Relaxed surfaces of BiAlCl6 (P21/c)

Miller indices refer to the conventional cell with roughly a = 7.7 Å, b = 12.0 Å, c = 10.4 Å, beta = 95.1°. A slab's termination, or an adsorbate's site, needn't be the most stable one. Unless it was free, the lattice is the bulk crystal's, which may come from another functional.

A (10-2) slab (12 Al, 12 Bi and 72 Cl atoms), relaxed in r2SCAN+rVV10:
96
Lattice="11.8812 0 0 0 17.8508 0 0 0 28.9734" pbc="T T F"
Cl 5.084 1.226 7.346
Cl 0.856 10.151 7.346
Cl 4.564 5.944 8.269
Cl 1.376 14.87 8.269
Cl 10.001 8.053 8.525
Cl 7.821 16.978 8.525
Cl 1.243 6.537 9.446
Cl 4.698 15.462 9.446
Cl 2.444 0.124 9.691
Bi 5.421 0.62 9.67
Al 3.339 6.899 9.729
Cl 3.497 9.049 9.691
Bi 0.519 9.546 9.67
Al 2.602 15.824 9.729
Cl 7.506 2.28 9.923
Cl 10.316 11.206 9.923
Cl 9.266 5.068 10.282
Al 9.171 7.217 10.324
Cl 8.556 13.993 10.282
Al 8.651 16.142 10.324
Cl 4.264 2.867 10.578
Cl 7.095 7.646 10.633
Cl 1.676 11.792 10.578
Cl 10.727 16.571 10.633
Bi 6.312 4.611 10.656
Bi 11.51 13.537 10.656
Cl 4.037 6.121 11.638
Cl 1.904 15.047 11.638
Cl 0.809 3.698 11.661
Cl 5.132 12.624 11.661
Cl 10.39 8.051 11.88
Cl 7.431 16.976 11.88
Cl 1.612 8.569 12.699
Cl 4.328 17.494 12.699
Cl 9.919 1.754 12.913
Cl 7.903 10.679 12.913
Cl 6.769 4.29 13.019
Cl 11.053 13.215 13.019
Cl 1.081 0.237 13.959
Bi 0.423 3.24 14.013
Cl 4.86 9.163 13.959
Bi 5.518 12.165 14.013
Cl 3.391 2.735 14.146
Cl 2.55 11.661 14.146
Al 3.177 0.598 14.239
Cl 10.243 4.954 14.153
Al 2.764 9.523 14.239
Cl 7.579 13.879 14.153
Al 9.118 0.93 14.734
Al 8.704 9.856 14.734
Cl 1.638 5.499 14.82
Cl 8.49 7.718 14.828
Cl 4.303 14.425 14.82
Cl 9.331 16.644 14.828
Cl 7.021 1.29 15.015
Bi 11.459 7.214 14.96
Cl 10.8 10.216 15.015
Bi 6.363 16.139 14.96
Cl 5.112 6.163 15.955
Cl 0.828 15.089 15.955
Cl 1.963 8.699 16.061
Cl 3.978 17.625 16.061
Cl 10.269 1.884 16.275
Cl 7.553 10.81 16.275
Cl 1.491 2.403 17.093
Cl 4.45 11.328 17.093
Cl 7.845 4.332 17.335
Cl 11.072 6.755 17.312
Cl 9.977 13.257 17.335
Cl 6.75 15.68 17.312
Cl 4.786 2.807 18.34
Bi 5.569 5.842 18.317
Cl 1.154 11.733 18.34
Bi 0.372 14.767 18.317
Cl 7.617 7.586 18.395
Cl 10.205 16.512 18.395
Al 2.711 3.237 18.649
Al 3.23 12.162 18.649
Cl 2.615 5.385 18.691
Cl 3.325 14.311 18.691
Cl 4.375 8.173 19.05
Cl 1.565 17.098 19.05
Al 8.542 3.554 19.244
Al 9.28 12.48 19.244
Bi 11.362 0.907 19.303
Cl 8.384 1.404 19.283
Bi 6.46 9.833 19.303
Cl 9.438 10.329 19.283
Cl 10.638 3.916 19.528
Cl 7.183 12.842 19.528
Cl 1.88 2.401 20.448
Cl 4.06 11.326 20.448
Cl 7.317 4.509 20.704
Cl 10.505 13.434 20.704
Cl 11.025 0.302 21.627
Cl 6.797 9.228 21.627

A (001) slab (8 Al, 8 Bi and 48 Cl atoms), relaxed in r2SCAN+rVV10:
64
Lattice="7.7004 0 0 0 11.8812 0 0 0 34.0476" pbc="T T F"
Cl 4.075 4.398 7.2
Cl 7.626 5.665 7.379
Cl 2.44 8.962 8.314
Cl 4.075 1.029 8.427
Cl 5.857 9.856 8.649
Bi 1.853 6.15 8.815
Cl 0.501 0.661 8.878
Al 4.124 3.12 8.892
Al 4.16 8.989 9.648
Cl 2.341 3.673 10.045
Cl 5.894 3.342 10.104
Cl 4.505 6.978 10.264
Bi 6.347 0.381 10.422
Cl 0.549 6.749 10.784
Cl 3.775 10.292 11.305
Cl 7.524 10.19 11.653
Cl 3.827 1.474 12.397
Cl 7.685 1.594 12.405
Bi 1.34 11.414 13.51
Cl 3.585 4.776 13.66
Cl 1.837 8.485 13.706
Cl 5.362 7.874 13.761
Cl 7.679 5.078 13.855
Al 3.709 2.694 14.16
Al 3.669 8.682 14.817
Cl 1.969 1.933 15.184
Cl 3.813 10.778 15.24
Cl 5.496 2.51 15.344
Cl 7.417 11.064 15.278
Bi 5.954 5.483 15.507
Cl 3.576 7.507 16.611
Cl 7.289 7.566 16.567
Cl 3.356 4.374 17.437
Cl 7.343 4.315 17.48
Bi 0.978 6.399 18.54
Cl 1.436 9.371 18.704
Cl 7.215 0.818 18.77
Cl 3.119 1.103 18.807
Cl 4.963 9.948 18.863
Al 3.263 3.199 19.231
Al 3.223 9.188 19.887
Cl 6.953 6.804 20.193
Cl 5.095 3.397 20.342
Cl 1.57 4.007 20.287
Cl 3.347 7.105 20.388
Bi 5.592 0.467 20.537
Cl 6.948 10.287 21.642
Cl 3.105 10.407 21.651
Cl 7.108 1.691 22.394
Cl 3.157 1.59 22.742
Cl 6.383 5.132 23.263
Bi 0.585 11.5 23.626
Cl 2.427 4.903 23.784
Cl 1.038 8.539 23.944
Cl 4.591 8.208 24.003
Al 2.772 2.892 24.4
Bi 5.079 5.731 25.232
Al 2.808 8.761 25.156
Cl 6.431 11.22 25.17
Cl 1.075 2.025 25.398
Cl 2.857 10.852 25.621
Cl 4.492 2.919 25.733
Cl 7.007 6.216 26.669
Cl 2.857 7.483 26.848

A (10-1) slab (8 Al, 8 Bi and 48 Cl atoms), relaxed in r2SCAN+rVV10:
64
Lattice="11.8812 0 0 0 12.353 0 0 0 29.7656" pbc="T T F"
Cl 1.03 2.794 7.415
Cl 1.867 6.199 7.872
Cl 0.927 10.01 7.948
Cl 4.375 3.619 8.128
Al 2.382 4.222 8.359
Cl 10.093 8.533 9.791
Cl 10.395 12.003 9.898
Bi 11.762 2.03 10.092
Bi 0.509 10.255 10.311
Cl 1.81 0.407 10.435
Cl 1.79 3.92 10.523
Cl 4.541 6.431 10.479
Cl 3.499 9.851 10.542
Cl 5.17 1.824 11.275
Cl 1.229 7.506 11.423
Al 3.344 7.903 11.449
Al 9.205 8.434 11.767
Cl 7.127 8.925 11.824
Cl 11.115 2.33 12.434
Cl 9.341 6.427 12.51
Cl 10.371 9.826 12.903
Cl 7.915 0.266 13.122
Bi 6.35 6.142 13.106
Cl 7.61 3.728 13.257
Cl 4.103 7.939 13.49
Cl 1.579 10.621 13.501
Bi 5.557 2.072 13.655
Cl 4.361 4.506 13.75
Cl 2.553 1.672 13.918
Cl 0.911 5.329 14.353
Cl 4.835 11.569 14.42
Al 2.746 12.013 14.644
Al 8.687 0.035 15.122
Cl 10.776 0.478 15.345
Cl 6.851 6.719 15.413
Cl 8.493 10.375 15.848
Cl 10.302 7.542 16.016
Bi 11.497 9.976 16.111
Cl 7.519 1.427 16.264
Cl 10.043 4.108 16.276
Cl 1.669 8.32 16.509
Cl 1.975 11.782 16.643
Bi 0.41 5.905 16.66
Cl 4.431 2.221 16.863
Cl 3.4 5.62 17.255
Cl 5.175 9.718 17.332
Cl 1.186 3.123 17.942
Al 3.264 3.613 17.999
Al 9.285 4.145 18.317
Cl 7.17 4.542 18.343
Cl 11.111 10.224 18.49
Cl 9.439 2.197 19.224
Cl 7.731 8.128 19.242
Cl 10.482 5.617 19.286
Cl 7.751 11.641 19.33
Bi 6.45 1.792 19.455
Bi 5.821 10.017 19.674
Cl 4.455 0.044 19.868
Cl 4.152 3.515 19.975
Al 8.323 7.825 21.406
Cl 10.315 8.429 21.637
Cl 6.868 2.038 21.818
Cl 7.807 5.848 21.893
Cl 6.97 9.253 22.35

A (11-1) slab (12 Al, 12 Bi and 72 Cl atoms), relaxed in r2SCAN+rVV10 with the first 52 atoms held:
96
Lattice="12.353 0 0 -4.3212 13.4829 0 0 0 33.6302" pbc="T T F"
Cl 7.839 8.544 11.917
Cl -0.382 1.34 12.149
Cl 1.578 10.011 12.328
Cl 5.547 11.766 12.657
Cl 4.858 0.397 12.847
Cl -1.811 10.756 12.996
Cl 2.438 2.749 13.298
Cl 1.531 6.476 13.436
Cl 5.827 3.718 13.55
Al 4.4 2.171 13.959
Al 7.953 8.299 14.055
Cl 6.526 6.752 14.464
Cl 10.822 3.994 14.578
Cl -2.438 7.721 14.716
Cl -2.51 13.196 15.018
Cl 7.495 10.073 15.167
Cl 2.485 12.187 15.356
Cl 10.775 0.459 15.686
Cl 3.823 8.875 15.71
Cl 0.382 9.13 15.864
Cl 4.514 1.926 16.097
Cl 7.955 2.196 16.225
Cl 3.479 5.321 16.234
Bi -2.034 10.202 16.38
Al 0.384 0.228 16.533
Bi 10.371 3.218 16.833
Bi 6.304 4.239 16.797
Al 3.937 7.229 17.097
Bi 2.034 10.737 17.25
Cl 0.842 2.136 17.396
Cl 8.719 5.261 17.405
Cl -0.192 5.531 17.533
Cl -0.382 11.809 17.766
Cl 5.899 6.998 17.944
Cl -3.823 12.065 17.92
Cl -2.485 8.753 18.274
Cl 4.858 10.867 18.463
Cl 2.51 7.743 18.612
Cl 2.438 13.219 18.915
Cl 5.852 3.463 19.052
Cl 10.148 0.705 19.166
Al 4.4 12.641 19.576
Al -0.079 5.286 19.671
Cl 10.847 3.739 20.081
Cl 2.79 0.981 20.194
Cl 1.883 4.708 20.332
Cl 1.811 10.183 20.634
Cl -0.537 7.06 20.784
Cl 6.806 9.174 20.973
Cl -1.578 10.929 21.303
Cl 4.703 6.117 21.481
Cl 4.514 12.396 21.714
Cl 0.601 3.565 7.319
Cl -1.926 6.009 7.998
Cl 1.514 6.899 8.076
Al 0.034 5.319 8.321
Cl 6.402 7.017 8.922
Cl 9.89 2.535 9.281
Cl 2.517 1.679 9.756
Cl 6.501 3.446 9.953
Cl -0.497 11.877 10.124
Cl 8.363 12.15 10.233
Cl 0.244 4.955 10.537
Cl -0.873 8.341 10.593
Al 8.478 3.216 10.737
Cl 3.658 5.106 10.658
Bi 6.049 13.356 10.885
Bi 1.898 7.063 11.094
Bi 6.025 6.261 11.19
Al -0.373 10.192 11.512
Bi 2.15 0.188 11.614
Cl 8.954 5.066 11.683
Cl 4.397 8.243 11.713
Cl 8.475 1.541 12.176
Cl 8.199 5.915 21.454
Cl 7.72 2.391 21.948
Cl 7.956 12.697 21.918
Bi 2.171 7.269 22.017
Al 0.373 10.747 22.118
Bi 10.649 1.196 22.44
Bi 2.423 0.394 22.537
Bi 6.304 7.583 22.745
Al 8.196 4.241 22.893
Cl 0.663 2.351 22.972
Cl 0.873 12.598 23.037
Cl 4.077 2.502 23.093
Cl 3.99 8.789 23.398
Cl 0.497 9.063 23.506
Cl 10.173 4.011 23.678
Cl 1.805 5.778 23.874
Cl 6.784 4.922 24.35
Cl 10.272 0.44 24.708
Al 4.287 2.138 25.309
Cl 2.807 0.558 25.554
Cl 6.247 1.448 25.632
Cl 3.72 3.891 26.311

A (10-2) slab (20 Al, 20 Bi and 120 Cl atoms), relaxed in r2SCAN+rVV10 with the first 64 atoms held:
160
Lattice="11.8812 0 0 0 17.8508 0 0 0 37.7948" pbc="T T F"
Al 9.159 0.913 14.744
Al 8.663 9.838 14.744
Cl 1.63 5.51 14.814
Cl 8.466 7.7 14.843
Cl 4.311 14.436 14.814
Cl 9.355 16.626 14.843
Cl 7.07 1.29 15.04
Bi 11.44 7.218 14.973
Cl 10.752 10.216 15.04
Bi 6.382 16.143 14.973
Cl 5.117 6.268 16.051
Cl 1.928 8.72 16.057
Cl 0.824 15.193 16.051
Cl 4.013 17.645 16.057
Cl 10.328 1.856 16.274
Cl 7.494 10.782 16.274
Cl 1.553 2.285 17.11
Cl 4.388 11.21 17.11
Cl 7.869 4.347 17.327
Cl 11.058 6.799 17.333
Cl 9.953 13.272 17.327
Cl 6.764 15.724 17.333
Cl 4.812 2.851 18.344
Cl 1.129 11.776 18.344
Bi 5.499 5.849 18.411
Bi 0.442 14.774 18.411
Cl 2.526 5.366 18.541
Cl 3.415 14.292 18.541
Al 2.722 3.228 18.64
Cl 7.57 7.556 18.57
Al 3.218 12.153 18.64
Cl 10.251 16.482 18.57
Al 8.663 3.526 19.155
Cl 4.311 8.124 19.225
Al 9.159 12.452 19.155
Cl 1.63 17.049 19.225
Cl 8.466 1.388 19.254
Cl 9.355 10.314 19.254
Bi 11.44 0.906 19.383
Bi 6.382 9.831 19.383
Cl 10.752 3.904 19.451
Cl 7.07 12.829 19.451
Cl 1.928 2.408 20.467
Cl 0.824 8.881 20.462
Cl 4.013 11.333 20.467
Cl 5.117 17.806 20.462
Cl 7.494 4.47 20.684
Cl 10.328 13.395 20.684
Cl 4.388 4.898 21.521
Cl 1.553 13.823 21.521
Cl 11.058 0.487 21.743
Cl 9.953 6.96 21.738
Cl 6.764 9.412 21.743
Cl 7.869 15.886 21.738
Cl 1.129 5.464 22.755
Bi 0.442 8.462 22.822
Cl 4.812 14.39 22.755
Bi 5.499 17.387 22.822
Cl 7.57 1.244 22.981
Cl 3.415 7.98 22.952
Cl 10.251 10.169 22.981
Cl 2.526 16.905 22.952
Al 3.218 5.841 23.051
Al 2.722 14.767 23.051
Cl 5.089 1.23 7.353
Cl 0.851 10.155 7.353
Cl 4.564 5.941 8.281
Cl 1.377 14.866 8.281
Cl 9.991 8.055 8.536
Cl 7.831 16.98 8.536
Cl 1.238 6.537 9.453
Cl 4.703 15.462 9.453
Cl 2.448 0.122 9.698
Bi 5.424 0.621 9.676
Al 3.334 6.897 9.736
Cl 3.493 9.048 9.698
Bi 0.516 9.547 9.676
Al 2.606 15.822 9.736
Cl 7.509 2.282 9.937
Cl 10.313 11.208 9.937
Cl 9.256 5.069 10.292
Al 9.159 7.218 10.334
Cl 8.566 13.995 10.292
Al 8.663 16.144 10.334
Cl 4.263 2.867 10.586
Cl 7.083 7.646 10.641
Cl 1.678 11.792 10.586
Cl 10.739 16.571 10.641
Bi 6.307 4.612 10.667
Bi 11.515 13.538 10.667
Cl 4.03 6.12 11.646
Cl 1.911 15.046 11.646
Cl 0.805 3.696 11.671
Cl 5.135 12.622 11.671
Cl 10.373 8.052 11.894
Cl 7.449 16.977 11.894
Cl 1.591 8.577 12.702
Cl 4.35 17.502 12.702
Cl 9.941 1.744 12.918
Cl 7.881 10.669 12.918
Cl 6.762 4.29 13.03
Cl 11.059 13.216 13.03
Cl 1.105 0.241 13.955
Bi 0.428 3.24 14.025
Cl 4.836 9.166 13.955
Bi 5.513 12.166 14.025
Cl 3.403 2.75 14.146
Cl 2.538 11.676 14.146
Al 3.198 0.611 14.237
Cl 10.237 4.941 14.184
Al 2.743 9.537 14.237
Cl 7.584 13.867 14.184
Cl 4.297 1.813 23.611
Cl 9.343 4.004 23.648
Al 9.138 6.143 23.558
Cl 1.644 10.739 23.611
Cl 8.479 12.929 23.648
Al 8.683 15.068 23.558
Bi 6.369 3.514 23.77
Cl 7.045 6.514 23.84
Bi 11.453 12.439 23.77
Cl 10.777 15.439 23.84
Cl 0.822 2.464 24.764
Cl 5.119 11.39 24.764
Cl 4.001 5.01 24.877
Cl 1.94 13.936 24.877
Cl 10.29 7.103 25.093
Cl 7.532 16.028 25.093
Cl 1.508 7.628 25.901
Cl 4.432 16.554 25.901
Cl 9.97 0.634 26.148
Cl 6.746 3.058 26.124
Cl 7.851 9.559 26.148
Cl 11.076 11.984 26.124
Bi 0.366 2.142 27.128
Bi 5.574 11.067 27.128
Cl 10.204 3.888 27.208
Cl 4.799 8.034 27.154
Cl 7.618 12.813 27.208
Cl 1.142 16.96 27.154
Cl 3.316 1.685 27.503
Al 2.722 8.461 27.461
Cl 2.625 10.61 27.503
Al 3.218 17.387 27.461
Cl 1.568 4.472 27.858
Cl 4.372 13.398 27.858
Bi 11.365 6.133 28.119
Cl 8.388 6.632 28.097
Al 8.547 8.783 28.059
Bi 6.457 15.059 28.119
Cl 9.433 15.558 28.097
Al 9.275 17.708 28.059
Cl 7.178 0.218 28.342
Cl 10.644 9.143 28.342
Cl 1.89 7.625 29.259
Cl 4.05 16.55 29.259
Cl 10.504 0.814 29.514
Cl 7.317 9.739 29.514
Cl 11.03 5.524 30.442
Cl 6.792 14.45 30.442

A (10-2) slab (12 Al, 12 Bi and 72 Cl atoms), relaxed in r2SCAN+rVV10:
96
Lattice="11.8208 0 0 0 17.8135 0 0 0 28.8023" pbc="T T F"
Cl 5.062 1.227 7.247
Cl 0.848 10.133 7.247
Cl 4.548 5.897 8.168
Cl 1.362 14.804 8.168
Cl 9.935 8.029 8.425
Cl 7.796 16.936 8.425
Cl 1.222 6.501 9.326
Cl 4.688 15.407 9.326
Cl 2.428 0.102 9.579
Bi 5.402 0.6 9.565
Al 3.317 6.859 9.618
Cl 3.482 9.009 9.579
Bi 0.509 9.507 9.565
Al 2.593 15.766 9.618
Cl 7.487 2.257 9.832
Cl 10.244 11.164 9.832
Cl 9.22 5.049 10.187
Al 9.114 7.197 10.231
Cl 8.511 13.956 10.187
Al 8.617 16.104 10.231
Cl 4.238 2.837 10.493
Cl 7.038 7.625 10.538
Cl 1.672 11.744 10.493
Cl 10.693 16.531 10.538
Bi 6.277 4.585 10.562
Bi 11.454 13.492 10.562
Cl 4 6.088 11.535
Cl 1.91 14.995 11.535
Cl 0.795 3.689 11.57
Cl 5.115 12.596 11.57
Cl 10.329 8.029 11.788
Cl 7.402 16.936 11.788
Cl 1.606 8.529 12.612
Cl 4.305 17.435 12.612
Cl 9.852 1.751 12.827
Cl 7.879 10.657 12.827
Cl 6.734 4.271 12.927
Cl 10.997 13.178 12.927
Cl 1.057 0.224 13.861
Bi 0.414 3.227 13.922
Cl 4.854 9.131 13.861
Bi 5.496 12.134 13.922
Cl 3.377 2.718 14.05
Cl 2.534 11.624 14.05
Al 3.152 0.582 14.146
Cl 10.18 4.943 14.065
Al 2.758 9.488 14.146
Cl 7.551 13.85 14.065
Al 9.062 0.932 14.656
Cl 1.641 5.478 14.737
Al 8.669 9.839 14.656
Cl 4.27 14.385 14.737
Cl 8.444 7.703 14.752
Cl 9.287 16.61 14.752
Cl 6.967 1.29 14.941
Bi 11.406 7.193 14.88
Cl 10.764 10.197 14.941
Bi 6.325 16.1 14.88
Cl 5.087 6.15 15.875
Cl 0.823 15.057 15.875
Cl 1.969 8.67 15.975
Cl 3.941 17.577 15.975
Cl 10.215 1.892 16.19
Cl 7.516 10.799 16.19
Cl 1.492 2.392 17.014
Cl 4.419 11.299 17.014
Cl 11.026 6.731 17.233
Cl 6.705 15.638 17.233
Cl 7.821 4.333 17.268
Cl 9.91 13.24 17.268
Bi 5.543 5.836 18.241
Bi 0.367 14.743 18.241
Cl 4.783 2.796 18.264
Cl 7.583 7.583 18.309
Cl 1.128 11.703 18.264
Cl 10.149 16.49 18.309
Al 2.707 3.224 18.571
Cl 2.601 5.372 18.615
Al 3.203 12.13 18.571
Cl 3.309 14.279 18.615
Cl 4.334 8.163 18.97
Cl 1.577 17.07 18.97
Bi 11.312 0.914 19.238
Cl 8.338 1.412 19.224
Al 8.504 3.562 19.185
Bi 6.419 9.821 19.238
Cl 9.393 10.319 19.224
Al 9.228 12.469 19.185
Cl 10.599 3.92 19.477
Cl 7.132 12.827 19.477
Cl 1.885 2.391 20.377
Cl 4.025 11.298 20.377
Cl 7.273 4.524 20.634
Cl 10.459 13.43 20.634
Cl 10.973 0.287 21.555
Cl 6.758 9.194 21.555

A (001) slab (8 Al, 8 Bi and 48 Cl atoms), relaxed in r2SCAN+rVV10:
64
Lattice="7.639 0 0 0 11.8208 0 0 0 33.7306" pbc="T T F"
Cl 4.037 4.388 7.008
Cl 7.523 5.668 7.174
Cl 2.406 8.93 8.148
Cl 4.073 1.02 8.224
Cl 5.839 9.775 8.471
Bi 1.811 6.124 8.627
Cl 0.53 0.653 8.675
Al 4.098 3.11 8.698
Al 4.133 8.939 9.475
Cl 5.868 3.341 9.91
Cl 2.316 3.642 9.86
Cl 4.44 6.93 10.116
Bi 6.326 0.39 10.233
Cl 0.494 6.704 10.594
Cl 3.767 10.259 11.124
Cl 7.5 10.141 11.471
Cl 3.837 1.48 12.225
Cl 0.025 1.607 12.216
Bi 1.369 11.361 13.334
Cl 3.631 4.774 13.492
Cl 1.876 8.43 13.52
Cl 5.406 7.853 13.592
Cl 0.078 5.054 13.688
Al 3.736 2.691 13.995
Al 3.7 8.643 14.639
Cl 1.993 1.943 15.021
Cl 3.82 10.738 15.077
Cl 7.386 11.006 15.103
Cl 5.525 2.488 15.171
Bi 5.993 5.455 15.343
Cl 3.616 7.469 16.435
Cl 7.318 7.539 16.416
Cl 7.377 4.282 17.315
Cl 3.44 4.352 17.296
Bi 1.063 6.365 18.387
Cl 7.309 0.815 18.628
Cl 1.531 9.333 18.559
Cl 3.235 1.083 18.654
Cl 5.063 9.878 18.71
Al 3.355 3.178 19.092
Al 3.32 9.13 19.736
Cl 6.978 6.767 20.043
Cl 1.649 3.968 20.138
Cl 5.18 3.391 20.211
Cl 3.424 7.047 20.238
Bi 5.686 0.46 20.397
Cl 7.03 10.214 21.515
Cl 3.219 10.341 21.506
Cl 7.194 1.679 22.259
Cl 3.289 1.561 22.606
Cl 6.562 5.117 23.136
Bi 0.73 11.43 23.497
Cl 2.616 4.891 23.615
Cl 1.187 8.48 23.821
Cl 4.739 8.179 23.871
Al 2.923 2.882 24.256
Al 2.958 8.711 25.032
Bi 5.245 5.696 25.103
Cl 6.526 11.167 25.056
Cl 1.217 2.045 25.259
Cl 2.982 10.801 25.507
Cl 4.65 2.891 25.583
Cl 7.171 6.152 26.556
Cl 3.019 7.433 26.723

A (10-1) slab (8 Al, 8 Bi and 48 Cl atoms), relaxed in r2SCAN+rVV10:
64
Lattice="11.8208 0 0 0 12.2951 0 0 0 29.4696" pbc="T T F"
Cl 0.985 2.771 7.267
Cl 1.882 6.161 7.714
Cl 0.926 9.939 7.784
Cl 4.347 3.538 7.968
Al 2.366 4.177 8.206
Cl 10.028 8.452 9.627
Cl 10.318 11.917 9.739
Bi 11.679 2.003 9.944
Bi 0.508 10.179 10.149
Cl 1.795 0.383 10.277
Cl 4.536 6.353 10.33
Cl 1.779 3.883 10.371
Cl 3.493 9.773 10.39
Cl 5.137 1.742 11.124
Cl 1.221 7.428 11.263
Al 3.336 7.825 11.297
Al 9.152 8.356 11.606
Cl 7.076 8.849 11.675
Cl 11.053 2.293 12.293
Cl 9.299 6.351 12.353
Cl 10.319 9.741 12.749
Cl 7.887 0.205 12.962
Bi 6.324 6.062 12.959
Cl 7.584 3.652 13.09
Cl 4.08 7.859 13.343
Cl 1.578 10.501 13.36
Bi 5.531 1.997 13.501
Cl 4.334 4.429 13.597
Cl 2.537 1.605 13.778
Cl 0.908 5.246 14.196
Cl 4.83 11.447 14.28
Al 2.741 11.89 14.505
Al 8.651 12.273 14.964
Cl 10.74 0.421 15.19
Cl 6.818 6.621 15.273
Cl 8.447 10.262 15.691
Cl 10.244 7.438 15.872
Bi 11.441 9.87 15.969
Cl 7.488 1.366 16.109
Cl 9.99 4.009 16.127
Cl 1.674 8.215 16.38
Bi 0.414 5.805 16.51
Cl 1.977 11.662 16.508
Cl 4.408 2.126 16.721
Cl 3.389 5.517 17.117
Cl 5.142 9.574 17.176
Cl 1.166 3.018 17.795
Al 3.242 3.511 17.864
Al 9.246 4.042 18.172
Cl 7.132 4.439 18.207
Cl 11.048 10.125 18.345
Cl 9.403 2.095 19.08
Cl 10.447 5.514 19.14
Cl 7.689 7.984 19.099
Cl 7.705 11.484 19.193
Bi 6.419 1.688 19.321
Bi 5.769 9.865 19.526
Cl 4.407 12.245 19.73
Cl 4.118 3.415 19.842
Al 8.277 7.69 21.263
Cl 10.257 8.329 21.501
Cl 6.837 1.928 21.686
Cl 7.793 5.706 21.755
Cl 6.896 9.096 22.203

A (11-1) slab (12 Al, 12 Bi and 72 Cl atoms), relaxed in r2SCAN+rVV10 with the first 50 atoms held:
96
Lattice="12.2951 0 0 -4.3837 13.3742 0 0 0 33.3809" pbc="T T F"
Cl -0.381 1.341 12.112
Cl 1.525 9.963 12.277
Cl 5.44 11.642 12.643
Cl 4.849 0.409 12.759
Cl -1.866 10.696 12.926
Cl 2.431 2.765 13.242
Cl 1.484 6.436 13.427
Cl 5.821 3.714 13.483
Al 4.389 2.169 13.897
Al 7.906 8.279 13.954
Cl 10.811 4.012 14.425
Cl 6.474 6.734 14.368
Cl -2.431 7.683 14.61
Cl -2.518 13.126 14.925
Cl 7.446 10.039 15.092
Cl 2.472 12.18 15.209
Cl 3.813 8.872 15.542
Cl 10.77 0.485 15.574
Cl 0.381 9.106 15.74
Cl 4.526 1.925 16.033
Cl 7.959 2.22 16.116
Cl 3.49 5.312 16.13
Bi -2.032 10.167 16.274
Al 0.434 0.279 16.436
Bi 10.371 3.258 16.693
Bi 6.307 4.263 16.688
Al 3.95 7.243 16.945
Bi 2.032 10.729 17.107
Cl 0.894 2.209 17.251
Cl 8.72 5.301 17.265
Cl -0.143 5.597 17.347
Cl -0.381 11.789 17.641
Cl 5.908 7.036 17.807
Cl -3.813 12.024 17.839
Cl -2.472 8.715 18.172
Cl 4.849 10.857 18.289
Cl 2.518 7.77 18.456
Cl 2.431 13.213 18.771
Cl 10.205 0.788 19.013
Cl 5.868 3.51 18.956
Al 4.389 12.617 19.426
Al -0.006 5.353 19.484
Cl 10.857 3.807 19.897
Cl 2.9 1.085 19.954
Cl 1.953 4.756 20.139
Cl 1.866 10.199 20.455
Cl -0.466 7.112 20.621
Cl 6.855 9.254 20.738
Cl -1.525 10.933 21.104
Cl 4.764 6.18 21.269
Cl 0.563 3.528 7.266
Cl 10.328 5.956 7.964
Cl 1.473 6.855 8.056
Al -0.005 5.272 8.285
Cl 6.33 6.972 8.827
Cl 9.822 2.483 9.226
Cl 2.498 1.697 9.679
Cl 6.437 3.395 9.895
Cl -0.557 11.794 10.04
Cl 8.242 12.048 10.176
Cl 0.208 4.892 10.5
Cl 3.608 5.064 10.618
Cl -0.92 8.267 10.556
Al 8.414 3.177 10.681
Bi 5.929 13.23 10.862
Bi 5.979 6.226 11.103
Bi 1.847 7.01 11.075
Al -0.422 10.131 11.447
Bi 2.146 0.212 11.543
Cl 8.892 5.04 11.6
Cl 4.348 8.204 11.634
Cl 7.805 8.509 11.817
Cl 8.421 1.526 12.148
Cl 8.258 5.995 21.233
Cl 4.49 12.387 21.564
Cl 7.947 12.691 21.747
Cl 7.787 2.482 21.781
Bi 2.238 7.309 21.838
Al 0.422 10.764 21.933
Bi 2.537 0.511 22.305
Bi 10.7 1.296 22.278
Bi 6.366 7.665 22.519
Al 8.264 4.345 22.7
Cl 0.776 2.458 22.762
Cl 0.92 12.628 22.825
Cl 4.176 2.63 22.881
Cl 4.054 8.847 23.205
Cl 0.557 9.101 23.341
Cl 10.242 4.126 23.486
Cl 1.886 5.824 23.702
Cl 6.857 5.038 24.155
Cl 10.349 0.55 24.554
Al 4.389 2.25 25.096
Cl 2.91 0.666 25.325
Cl 6.351 1.565 25.416
Cl 3.821 3.993 26.114
